Relaxed structures from a DFT study of gaseous SbOBr2; name: dibromooxoantimony

They can include metastable forms and fragments. An ion may have rearranged or come apart. Learned potentials proposed many of the starting structures.

The neutral form of SbOBr2 (2 Br, 1 O and 1 Sb atoms, doublet), relaxed in ωB97X-D3(BJ):
4
pbc="F F F"
Sb -0.809 -0.193 0.171
O -0.701 1.132 -1.231
Br 0.701 0.875 1.803
Br 0.809 -1.814 -0.743

The cation of SbOBr2 (2 Br, 1 O and 1 Sb atoms, charge +1, singlet), relaxed in ωB97X-D3(BJ):
4
pbc="F F F"
Sb -1.008 -0.504 0.15
O -0.228 1.188 -0.509
Br 0.631 1.327 1.108
Br 0.606 -2.012 -0.749

The anion of SbOBr2 (2 Br, 1 O and 1 Sb atoms, charge -1, singlet), relaxed in ωB97X-D3(BJ):
4
pbc="F F F"
Sb -0.84 -0.072 0.04
O -0.69 1.184 -1.255
Br 0.707 0.824 1.952
Br 0.824 -1.937 -0.737
